Relaxed structures from a DFT study of Zr on Ru's site at the top of the slip by 1/3[-12-10] on (10-10) in Ru (P63/mmc)

They can include metastable forms and reference structures, such as a clean host or a free molecule. Learned potentials proposed many of the starting structures, and made any amorphous part.

A guest at one site (Ru143Zr), relaxed in r2SCAN with the slip held:
144
Lattice="5.4086 -8.5252 0 5.4086 8.5252 0 0.2704 0 21.2724" pbc="T T T"
Ru 5.408 -5.328 0.713
Ru 2.704 -1.065 0.709
Ru 5.408 -1.066 0.713
Ru 8.113 -1.065 0.71
Ru 2.704 3.197 0.709
Ru 5.408 3.197 0.713
Ru 8.113 3.196 0.71
Ru 5.408 7.459 0.713
Ru 4.056 -3.196 1.488
Ru 6.761 -3.197 1.489
Ru 1.352 1.066 1.488
Ru 4.057 1.066 1.488
Ru 6.761 1.066 1.492
Ru 9.465 1.066 1.494
Ru 4.056 5.328 1.488
Ru 6.761 5.328 1.489
Ru 4.055 -5.326 3.039
Ru 6.76 -5.33 3.042
Ru 1.352 -1.064 3.042
Ru 4.056 -1.065 3.042
Ru 6.762 -1.067 3.038
Ru 9.464 -1.068 3.039
Ru 4.056 3.196 3.042
Ru 6.762 3.199 3.038
Ru 5.407 -7.46 3.825
Ru 2.704 -3.193 3.827
Ru 5.408 -3.197 3.818
Ru 8.112 -3.201 3.827
Ru 2.703 1.066 3.833
Ru 5.412 1.066 3.824
Ru 8.112 1.066 3.821
Ru 5.408 5.329 3.818
Ru 5.406 -5.327 5.387
Ru 2.704 -1.052 5.417
Ru 5.412 -1.068 5.385
Ru 8.112 -1.073 5.398
Ru 2.704 3.183 5.417
Ru 5.412 3.199 5.385
Ru 8.112 3.204 5.398
Ru 5.406 7.459 5.387
Ru 4.057 -3.211 6.175
Ru 6.762 -3.188 6.17
Ru 1.339 1.066 6.179
Ru 4.072 1.066 6.155
Ru 6.761 1.066 6.19
Ru 9.459 1.066 6.179
Ru 4.057 5.342 6.175
Ru 6.762 5.319 6.17
Ru 4.076 -1.116 7.648
Ru 4.076 3.247 7.648
Ru 4.054 -5.315 7.67
Ru 6.74 -5.28 7.656
Ru 1.332 -1.114 7.656
Ru 6.764 -1.083 7.666
Ru 9.463 -1.079 7.67
Ru 6.764 3.214 7.666
Ru 8.116 1.066 8.541
Ru 5.311 -7.46 8.559
Ru 2.697 -3.172 8.565
Ru 5.417 -3.193 8.594
Ru 8.105 -3.222 8.565
Ru 5.491 1.066 8.579
Ru 5.417 5.324 8.594
Zr 2.715 1.066 8.667
Ru 4.342 -5.365 10.235
Ru 7.021 -5.226 10.248
Ru 1.612 -1.168 10.248
Ru 7.023 -1.059 10.227
Ru 4.329 -1.05 10.237
Ru 9.751 -1.029 10.235
Ru 4.329 3.181 10.237
Ru 7.023 3.19 10.227
Ru 5.728 -7.46 11.107
Ru 2.987 -3.212 11.13
Ru 5.655 -3.186 11.142
Ru 8.396 -3.182 11.13
Ru 5.672 1.066 11.133
Ru 8.377 1.066 11.125
Ru 5.655 5.317 11.142
Ru 2.962 1.066 11.222
Ru 5.679 -5.329 12.6
Ru 2.974 -1.084 12.605
Ru 5.68 -1.061 12.606
Ru 8.384 -1.058 12.594
Ru 2.974 3.215 12.605
Ru 5.68 3.193 12.606
Ru 8.384 3.19 12.594
Ru 5.679 7.46 12.6
Ru 4.325 -3.202 13.404
Ru 7.031 -3.191 13.396
Ru 1.617 1.066 13.423
Ru 4.332 1.066 13.423
Ru 7.034 1.066 13.396
Ru 9.736 1.066 13.387
Ru 4.325 5.334 13.404
Ru 7.031 5.322 13.396
Ru 4.326 -5.33 14.969
Ru 7.032 -5.323 14.972
Ru 1.623 -1.071 14.972
Ru 4.326 -1.07 14.975
Ru 7.032 -1.064 14.97
Ru 9.735 -1.064 14.969
Ru 4.326 3.201 14.975
Ru 7.032 3.196 14.97
Ru 5.679 -3.197 15.75
Ru 8.385 1.066 15.748
Ru 5.679 5.328 15.75
Ru 5.68 -7.46 15.752
Ru 2.974 -3.199 15.752
Ru 8.382 -3.195 15.752
Ru 2.974 1.066 15.754
Ru 5.677 1.066 15.751
Ru 5.678 -5.328 17.303
Ru 2.974 -1.066 17.303
Ru 5.68 -1.065 17.302
Ru 8.384 -1.065 17.302
Ru 2.974 3.197 17.303
Ru 5.68 3.197 17.302
Ru 8.384 3.196 17.302
Ru 5.678 7.459 17.303
Ru 4.326 -3.197 18.083
Ru 7.032 -3.196 18.084
Ru 1.621 1.066 18.084
Ru 4.328 1.066 18.084
Ru 7.034 1.066 18.085
Ru 9.734 1.066 18.085
Ru 4.326 5.329 18.083
Ru 7.032 5.327 18.084
Ru 4.328 -5.328 19.646
Ru 7.031 -5.328 19.645
Ru 1.623 -1.066 19.645
Ru 4.327 -1.066 19.646
Ru 7.031 -1.066 19.646
Ru 9.736 -1.066 19.646
Ru 4.327 3.197 19.646
Ru 7.031 3.197 19.646
Ru 5.681 -7.46 20.421
Ru 2.975 -3.197 20.417
Ru 5.679 -3.197 20.42
Ru 8.383 -3.197 20.417
Ru 2.974 1.066 20.418
Ru 5.678 1.066 20.421
Ru 8.383 1.066 20.414
Ru 5.679 5.328 20.42

A guest at one site (Ru143Zr), relaxed in r2SCAN with the slip held:
144
Lattice="5.4086 -8.5252 0 5.4086 8.5252 0 0.2704 0 21.2724" pbc="T T T"
Ru 5.408 -5.328 0.706
Ru 2.704 -1.066 0.709
Ru 5.409 -1.065 0.709
Ru 8.113 -1.065 0.709
Ru 2.705 3.197 0.706
Ru 5.408 3.197 0.713
Ru 8.112 3.197 0.714
Ru 5.409 7.459 0.709
Ru 4.055 -3.197 1.486
Ru 6.761 -3.197 1.491
Ru 1.352 1.066 1.491
Ru 4.057 1.065 1.485
Ru 6.761 1.065 1.49
Ru 9.464 1.066 1.486
Ru 4.057 5.329 1.485
Ru 6.761 5.328 1.49
Ru 4.062 -5.328 3.042
Ru 1.353 -1.067 3.041
Ru 4.057 -1.066 3.039
Ru 6.762 -1.064 3.041
Ru 9.466 -1.065 3.039
Ru 4.049 3.197 3.041
Ru 6.76 3.197 3.038
Ru 6.76 -5.328 3.053
Ru 5.408 -7.466 3.824
Ru 2.707 -3.201 3.82
Ru 5.408 -3.19 3.824
Ru 8.113 -3.189 3.827
Ru 2.705 1.058 3.827
Ru 5.406 1.069 3.82
Ru 8.115 1.07 3.82
Ru 5.406 5.325 3.82
Ru 5.371 -5.328 5.366
Ru 2.715 -1.084 5.39
Ru 5.403 -1.051 5.388
Ru 8.124 -1.047 5.39
Ru 2.737 3.197 5.36
Ru 5.404 3.197 5.395
Ru 8.11 3.197 5.392
Ru 5.403 7.445 5.388
Ru 4.061 -3.205 6.201
Ru 6.766 -3.16 6.178
Ru 1.357 1.029 6.178
Ru 4.05 1.075 6.192
Ru 6.758 1.069 6.186
Ru 9.47 1.074 6.201
Ru 4.05 5.318 6.192
Ru 6.758 5.325 6.186
Ru 4.071 -1.062 7.644
Ru 9.479 -1.069 7.644
Ru 4.009 -5.328 7.687
Ru 1.361 -1.073 7.66
Ru 6.77 -1.059 7.66
Ru 4.09 3.197 7.679
Ru 6.766 3.197 7.665
Zr 6.722 -5.328 7.791
Ru 5.37 -7.596 8.601
Ru 2.693 -3.163 8.558
Ru 5.37 -3.06 8.601
Ru 8.158 -3.076 8.6
Ru 2.75 0.945 8.6
Ru 8.102 1.032 8.558
Ru 5.413 1.063 8.565
Ru 5.413 5.331 8.565
Ru 4.363 -5.328 10.218
Ru 1.604 -1.06 10.235
Ru 7.013 -1.072 10.235
Ru 9.716 -1.094 10.237
Ru 4.307 -1.037 10.237
Ru 4.324 3.197 10.239
Ru 7.039 3.197 10.223
Ru 7.066 -5.328 10.351
Ru 5.672 -7.447 11.137
Ru 2.981 -3.205 11.115
Ru 5.672 -3.209 11.137
Ru 8.384 -3.207 11.144
Ru 2.975 1.076 11.144
Ru 5.679 1.075 11.125
Ru 8.389 1.074 11.115
Ru 5.679 5.319 11.125
Ru 5.671 -5.328 12.631
Ru 2.971 -1.068 12.594
Ru 5.675 -1.064 12.595
Ru 8.379 -1.063 12.594
Ru 2.992 3.197 12.639
Ru 5.685 3.197 12.603
Ru 8.383 3.197 12.597
Ru 5.675 7.458 12.595
Ru 4.323 -3.196 13.396
Ru 7.03 -3.191 13.403
Ru 1.622 1.06 13.403
Ru 4.331 1.059 13.4
Ru 7.032 1.064 13.391
Ru 9.732 1.065 13.396
Ru 4.331 5.335 13.4
Ru 7.032 5.329 13.391
Ru 4.328 -5.328 14.97
Ru 7.031 -5.328 14.976
Ru 1.621 -1.067 14.967
Ru 4.326 -1.066 14.965
Ru 7.03 -1.064 14.967
Ru 9.735 -1.065 14.965
Ru 4.327 3.197 14.967
Ru 7.034 3.197 14.963
Ru 5.678 -7.461 15.75
Ru 2.975 -3.197 15.749
Ru 5.678 -3.196 15.75
Ru 8.384 -3.195 15.75
Ru 2.975 1.064 15.75
Ru 5.679 1.067 15.749
Ru 8.383 1.066 15.749
Ru 5.679 5.327 15.749
Ru 5.679 -5.328 17.302
Ru 2.974 -1.066 17.301
Ru 5.679 -1.065 17.301
Ru 8.383 -1.065 17.301
Ru 2.976 3.197 17.302
Ru 5.682 3.197 17.306
Ru 8.381 3.197 17.304
Ru 5.679 7.459 17.301
Ru 4.326 -3.197 18.081
Ru 7.031 -3.196 18.08
Ru 1.622 1.064 18.08
Ru 4.328 1.066 18.081
Ru 7.031 1.065 18.078
Ru 9.735 1.066 18.081
Ru 4.328 5.328 18.081
Ru 7.031 5.329 18.078
Ru 4.33 -5.328 19.646
Ru 7.031 -5.328 19.644
Ru 1.623 -1.067 19.641
Ru 4.327 -1.066 19.644
Ru 7.031 -1.065 19.641
Ru 9.736 -1.066 19.644
Ru 4.324 3.197 19.646
Ru 7.031 3.197 19.639
Ru 5.681 -7.46 20.417
Ru 2.976 -3.198 20.42
Ru 5.681 -3.196 20.417
Ru 8.381 -3.196 20.417
Ru 2.973 1.065 20.417
Ru 5.678 1.067 20.42
Ru 8.384 1.067 20.42
Ru 5.678 5.327 20.42

A guest at one site (Ru143Zr), relaxed in r2SCAN with the slip held:
144
Lattice="5.4086 -8.5252 0 5.4086 8.5252 0 0.2704 0 21.2724" pbc="T T T"
Ru 5.409 -5.328 0.708
Ru 2.704 -1.066 0.708
Ru 5.411 -1.067 0.704
Ru 8.111 -1.067 0.705
Ru 2.704 3.197 0.708
Ru 5.411 3.198 0.704
Ru 8.111 3.198 0.705
Ru 5.409 7.46 0.708
Ru 4.056 -3.197 1.482
Ru 6.761 -3.199 1.491
Ru 1.352 1.066 1.492
Ru 4.062 1.066 1.489
Ru 6.761 1.066 1.482
Ru 9.46 1.066 1.489
Ru 4.056 5.328 1.482
Ru 6.761 5.331 1.491
Ru 4.058 -5.324 3.035
Ru 4.055 -1.07 3.036
Ru 6.761 -1.064 3.042
Ru 9.467 -1.069 3.035
Ru 4.055 3.201 3.036
Ru 6.761 3.196 3.042
Ru 6.76 -5.337 3.052
Ru 1.352 -1.057 3.052
Ru 5.391 -7.46 3.788
Ru 2.701 -3.208 3.813
Ru 5.412 -3.186 3.812
Ru 8.11 -3.186 3.813
Ru 2.722 1.066 3.788
Ru 5.401 1.066 3.826
Ru 8.121 1.066 3.825
Ru 5.412 5.317 3.812
Ru 5.379 -5.279 5.387
Ru 2.734 -1.117 5.39
Ru 5.408 -1.081 5.397
Ru 8.113 -1.081 5.397
Ru 2.734 3.248 5.39
Ru 5.408 3.213 5.397
Ru 8.113 3.212 5.397
Ru 5.379 7.41 5.387
Ru 4.054 -3.2 6.214
Ru 6.759 -3.202 6.192
Ru 4.122 1.066 6.196
Ru 6.76 1.066 6.18
Ru 9.403 1.066 6.199
Ru 4.054 5.332 6.214
Ru 6.759 5.333 6.192
Zr 1.358 1.066 6.273
Ru 4.076 -5.338 7.667
Ru 6.755 -5.247 7.731
Ru 1.347 -1.147 7.731
Ru 4.038 -1.068 7.664
Ru 6.765 -1.061 7.663
Ru 9.485 -1.056 7.667
Ru 4.038 3.199 7.664
Ru 6.765 3.192 7.663
Ru 5.361 -7.46 8.64
Ru 2.708 -3.258 8.576
Ru 5.398 -3.118 8.573
Ru 8.117 -3.136 8.576
Ru 5.424 1.066 8.561
Ru 8.096 1.066 8.561
Ru 5.398 5.25 8.573
Ru 2.767 1.066 8.653
Ru 4.326 -5.308 10.234
Ru 7.031 -1.056 10.229
Ru 9.735 -1.086 10.234
Ru 4.324 -1.046 10.236
Ru 4.324 3.177 10.236
Ru 7.031 3.188 10.229
Ru 7.035 -5.387 10.256
Ru 1.627 -1.007 10.256
Ru 2.968 -3.186 11.123
Ru 5.686 -3.204 11.118
Ru 8.377 -3.208 11.123
Ru 5.675 1.066 11.132
Ru 8.393 1.066 11.123
Ru 5.686 5.336 11.118
Ru 5.668 -7.46 11.163
Ru 2.981 1.066 11.172
Ru 5.675 -5.324 12.603
Ru 2.981 -1.069 12.613
Ru 5.678 -1.068 12.596
Ru 8.382 -1.069 12.594
Ru 2.981 3.201 12.613
Ru 5.678 3.2 12.596
Ru 8.382 3.2 12.594
Ru 5.675 7.456 12.603
Ru 4.328 -3.199 13.391
Ru 7.031 -3.196 13.393
Ru 1.621 1.066 13.403
Ru 4.333 1.066 13.41
Ru 7.031 1.066 13.389
Ru 9.73 1.066 13.404
Ru 4.328 5.33 13.391
Ru 7.031 5.327 13.393
Ru 4.326 -5.328 14.967
Ru 7.03 -5.327 14.969
Ru 1.622 -1.067 14.969
Ru 4.328 -1.067 14.967
Ru 7.031 -1.067 14.965
Ru 9.735 -1.066 14.967
Ru 4.328 3.199 14.967
Ru 7.031 3.198 14.965
Ru 2.975 -3.198 15.746
Ru 5.678 -3.197 15.747
Ru 8.384 -3.196 15.746
Ru 2.975 1.066 15.75
Ru 8.382 1.066 15.749
Ru 5.678 5.328 15.747
Ru 5.678 -7.46 15.751
Ru 5.681 1.066 15.751
Ru 5.678 -5.328 17.299
Ru 2.975 -1.066 17.299
Ru 5.68 -1.066 17.299
Ru 8.383 -1.066 17.298
Ru 2.975 3.198 17.299
Ru 5.68 3.197 17.299
Ru 8.383 3.197 17.298
Ru 5.678 7.459 17.299
Ru 4.327 -3.197 18.079
Ru 7.031 -3.198 18.076
Ru 1.622 1.066 18.079
Ru 4.328 1.066 18.081
Ru 7.031 1.066 18.075
Ru 9.734 1.066 18.08
Ru 4.327 5.328 18.079
Ru 7.031 5.329 18.076
Ru 4.327 -5.328 19.643
Ru 7.031 -5.329 19.642
Ru 1.623 -1.065 19.642
Ru 4.326 -1.066 19.643
Ru 7.031 -1.066 19.642
Ru 9.736 -1.065 19.643
Ru 4.326 3.197 19.643
Ru 7.031 3.197 19.642
Ru 5.679 -7.46 20.412
Ru 2.975 -3.197 20.414
Ru 5.679 -3.198 20.414
Ru 8.383 -3.197 20.414
Ru 2.975 1.066 20.413
Ru 5.677 1.066 20.418
Ru 8.385 1.066 20.419
Ru 5.679 5.329 20.414

A guest at one site (Ru143Zr), relaxed in r2SCAN with the slip held:
144
Lattice="5.4086 -8.5252 0 5.4086 8.5252 0 0.2704 0 21.2724" pbc="T T T"
Ru 5.346 -5.328 0.706
Ru 2.704 -1.051 0.716
Ru 5.409 -1.066 0.696
Ru 8.113 -1.08 0.716
Zr 2.704 3.197 0.71
Ru 5.471 3.197 0.706
Ru 8.113 3.197 0.726
Ru 5.409 7.459 0.696
Ru 4.054 -3.186 1.5
Ru 6.729 -3.148 1.521
Ru 1.321 1.016 1.521
Ru 4.088 1.017 1.521
Ru 6.763 1.055 1.5
Ru 9.463 1.055 1.5
Ru 6.763 5.339 1.5
Ru 4.088 5.377 1.521
Ru 4.06 -5.328 3.058
Ru 6.737 -5.328 3.106
Ru 1.358 -1.079 3.069
Ru 4.051 -1.079 3.069
Ru 6.766 -1.052 3.069
Ru 9.459 -1.052 3.069
Ru 4.08 3.197 3.106
Ru 6.757 3.197 3.058
Ru 5.408 -7.467 3.85
Ru 2.704 -3.195 3.838
Ru 5.408 -3.19 3.85
Ru 8.113 -3.204 3.826
Ru 2.704 1.073 3.826
Ru 8.113 1.064 3.838
Ru 5.409 1.059 3.85
Ru 5.409 5.335 3.85
Ru 5.402 -5.328 5.417
Ru 2.704 -1.063 5.41
Ru 5.408 -1.066 5.421
Ru 8.113 -1.069 5.41
Ru 2.704 3.197 5.411
Ru 5.415 3.197 5.418
Ru 8.113 3.197 5.416
Ru 5.408 7.46 5.421
Ru 4.054 -3.195 6.215
Ru 6.759 -3.198 6.21
Ru 1.351 1.067 6.21
Ru 4.058 1.067 6.21
Ru 6.763 1.063 6.215
Ru 9.462 1.063 6.215
Ru 4.058 5.327 6.21
Ru 6.763 5.331 6.215
Ru 4.055 -5.328 7.679
Ru 6.762 -5.328 7.684
Ru 1.354 -1.063 7.681
Ru 4.054 -1.063 7.682
Ru 6.763 -1.068 7.681
Ru 9.463 -1.068 7.682
Ru 4.054 3.197 7.685
Ru 6.763 3.197 7.679
Ru 5.408 -7.46 8.567
Ru 2.704 -3.198 8.569
Ru 5.408 -3.196 8.567
Ru 8.113 -3.198 8.57
Ru 2.704 1.067 8.57
Ru 5.409 1.066 8.567
Ru 8.113 1.066 8.569
Ru 5.409 5.327 8.567
Ru 4.326 -5.328 10.234
Ru 7.029 -5.328 10.234
Ru 1.622 -1.065 10.235
Ru 4.328 -1.066 10.234
Ru 7.03 -1.066 10.235
Ru 9.737 -1.065 10.234
Ru 4.329 3.197 10.232
Ru 7.03 3.197 10.236
Ru 5.679 -7.46 11.121
Ru 2.975 -3.196 11.119
Ru 5.679 -3.197 11.121
Ru 8.384 -3.197 11.12
Ru 2.975 1.066 11.12
Ru 5.679 1.066 11.121
Ru 8.383 1.064 11.119
Ru 5.679 5.328 11.121
Ru 5.679 -5.328 12.592
Ru 2.975 -1.065 12.589
Ru 5.679 -1.066 12.594
Ru 8.384 -1.066 12.589
Ru 2.975 3.197 12.59
Ru 5.678 3.197 12.594
Ru 8.383 3.197 12.586
Ru 5.679 7.46 12.594
Ru 4.327 -3.197 13.387
Ru 7.032 -3.196 13.384
Ru 1.624 1.065 13.384
Ru 4.326 1.065 13.385
Ru 7.031 1.066 13.386
Ru 9.735 1.066 13.387
Ru 4.326 5.329 13.385
Ru 7.031 5.328 13.386
Ru 4.327 -5.328 14.959
Ru 7.03 -5.328 14.952
Ru 1.624 -1.066 14.958
Ru 4.326 -1.066 14.958
Ru 7.032 -1.066 14.958
Ru 9.735 -1.066 14.958
Ru 4.328 3.197 14.952
Ru 7.031 3.197 14.959
Ru 5.678 -7.46 15.734
Ru 2.975 -3.197 15.739
Ru 5.678 -3.197 15.734
Ru 8.383 -3.197 15.74
Ru 2.975 1.066 15.74
Ru 5.681 1.065 15.734
Ru 8.383 1.066 15.739
Ru 5.681 5.328 15.734
Ru 5.679 -5.328 17.285
Ru 2.975 -1.071 17.29
Ru 5.679 -1.066 17.287
Ru 8.383 -1.06 17.29
Ru 2.974 3.197 17.295
Ru 5.679 3.197 17.286
Ru 8.383 3.197 17.283
Ru 5.679 7.459 17.287
Ru 4.327 -3.202 18.07
Ru 7.029 -3.187 18.07
Ru 1.62 1.056 18.07
Ru 4.329 1.056 18.07
Ru 7.031 1.07 18.07
Ru 9.736 1.07 18.07
Ru 4.329 5.338 18.07
Ru 7.031 5.324 18.07
Ru 4.332 -5.328 19.641
Ru 6.994 -5.328 19.593
Ru 1.609 -1.086 19.637
Ru 4.34 -1.086 19.637
Ru 7.018 -1.045 19.637
Ru 9.749 -1.045 19.637
Ru 4.364 3.197 19.593
Ru 7.026 3.197 19.641
Ru 5.688 -7.458 20.424
Ru 2.975 -3.197 20.42
Ru 5.688 -3.199 20.424
Ru 8.383 -3.14 20.382
Ru 2.975 1.008 20.382
Ru 5.67 1.068 20.424
Ru 8.383 1.065 20.42
Ru 5.67 5.326 20.424

A guest at one site (Ru143Zr), relaxed in r2SCAN with the slip held:
144
Lattice="5.4086 -8.5252 0 5.4086 8.5252 0 0.2704 0 21.2724" pbc="T T T"
Ru 2.7 -1.078 0.734
Ru 5.413 -1.054 0.734
Ru 8.109 -1.054 0.734
Ru 5.403 3.197 0.721
Ru 8.118 3.197 0.72
Ru 5.413 7.448 0.734
Ru 5.383 -5.328 0.774
Ru 2.73 3.197 0.774
Ru 4.056 -3.191 1.513
Ru 6.761 -3.203 1.49
Ru 1.352 1.071 1.49
Ru 4.057 1.06 1.513
Ru 6.761 1.064 1.503
Ru 9.465 1.06 1.513
Ru 4.057 5.334 1.513
Ru 6.761 5.33 1.503
Ru 4.049 -5.328 3.062
Ru 6.761 -5.328 3.056
Ru 1.352 -1.062 3.055
Ru 4.057 -1.066 3.065
Ru 6.761 -1.07 3.055
Ru 9.465 -1.065 3.065
Ru 4.064 3.197 3.062
Ru 6.76 3.197 3.066
Ru 5.408 -7.459 3.842
Ru 2.701 -3.195 3.844
Ru 5.408 -3.197 3.842
Ru 8.114 -3.197 3.841
Ru 2.705 1.066 3.841
Ru 5.412 1.063 3.844
Ru 8.109 1.063 3.844
Ru 5.412 5.331 3.844
Ru 5.407 -5.328 5.417
Ru 2.705 -1.065 5.413
Ru 5.408 -1.067 5.413
Ru 8.114 -1.067 5.413
Ru 2.706 3.197 5.417
Ru 5.407 3.197 5.409
Ru 8.114 3.197 5.411
Ru 5.408 7.46 5.413
Ru 4.057 -3.196 6.205
Ru 6.76 -3.197 6.206
Ru 1.352 1.066 6.206
Ru 4.056 1.065 6.205
Ru 6.761 1.066 6.206
Ru 9.466 1.065 6.205
Ru 4.056 5.329 6.205
Ru 6.761 5.328 6.206
Ru 4.056 -5.328 7.678
Ru 6.761 -5.328 7.677
Ru 1.352 -1.065 7.679
Ru 4.057 -1.065 7.678
Ru 6.761 -1.067 7.679
Ru 9.465 -1.066 7.678
Ru 4.058 3.197 7.677
Ru 6.76 3.197 7.681
Ru 5.409 -7.46 8.564
Ru 2.706 -3.197 8.565
Ru 5.409 -3.196 8.564
Ru 8.112 -3.197 8.564
Ru 2.703 1.066 8.564
Ru 5.408 1.066 8.566
Ru 8.114 1.066 8.565
Ru 5.408 5.327 8.566
Ru 4.328 -5.328 10.23
Ru 7.032 -5.328 10.229
Ru 1.623 -1.067 10.227
Ru 4.327 -1.066 10.23
Ru 7.031 -1.064 10.227
Ru 9.735 -1.065 10.23
Ru 4.326 3.197 10.23
Ru 7.031 3.197 10.225
Ru 5.68 -7.461 11.116
Ru 2.973 -3.198 11.117
Ru 5.68 -3.196 11.116
Ru 8.382 -3.195 11.116
Ru 2.974 1.064 11.116
Ru 5.68 1.066 11.117
Ru 8.382 1.067 11.117
Ru 5.68 5.328 11.117
Ru 5.679 -5.328 12.582
Ru 2.974 -1.066 12.589
Ru 5.679 -1.065 12.589
Ru 8.383 -1.066 12.589
Ru 2.975 3.197 12.582
Ru 5.678 3.197 12.591
Ru 8.384 3.197 12.592
Ru 5.679 7.459 12.589
Ru 4.325 -3.197 13.378
Ru 7.031 -3.196 13.385
Ru 1.622 1.065 13.385
Ru 4.328 1.065 13.378
Ru 7.031 1.066 13.384
Ru 9.734 1.065 13.378
Ru 4.328 5.328 13.378
Ru 7.031 5.328 13.384
Ru 4.328 -5.328 14.947
Ru 4.327 -1.065 14.949
Ru 9.735 -1.066 14.949
Ru 4.325 3.197 14.947
Ru 7.031 3.197 14.948
Ru 7.031 -5.328 14.959
Ru 1.623 -1.072 14.954
Ru 7.031 -1.059 14.954
Ru 5.676 -7.47 15.734
Ru 2.976 -3.202 15.735
Ru 5.676 -3.186 15.734
Ru 8.386 -3.187 15.735
Ru 2.977 1.055 15.735
Ru 5.678 1.071 15.735
Ru 8.384 1.07 15.735
Ru 5.678 5.323 15.735
Ru 5.645 -5.328 17.246
Ru 3.009 3.197 17.246
Ru 2.988 -1.086 17.289
Ru 5.666 -1.045 17.289
Ru 8.396 -1.045 17.289
Ru 5.673 3.197 17.294
Ru 8.389 3.197 17.293
Ru 5.666 7.439 17.289
Ru 7.031 -3.141 18.039
Ru 1.623 1.009 18.039
Ru 4.336 -3.199 18.083
Ru 4.318 1.068 18.083
Ru 7.031 1.066 18.079
Ru 9.744 1.067 18.083
Ru 4.318 5.326 18.083
Ru 7.031 5.328 18.079
Ru 4.263 -5.328 19.637
Zr 7.031 -5.328 19.638
Ru 1.623 -1.051 19.646
Ru 4.327 -1.066 19.625
Ru 7.031 -1.081 19.646
Ru 9.735 -1.066 19.625
Ru 4.391 3.197 19.637
Ru 7.031 3.197 19.658
Ru 5.647 -7.508 20.447
Ru 2.972 -3.184 20.424
Ru 5.647 -3.149 20.447
Ru 8.415 -3.149 20.447
Ru 3.006 1.018 20.447
Ru 5.682 1.053 20.424
Ru 8.38 1.053 20.424
Ru 5.682 5.341 20.424
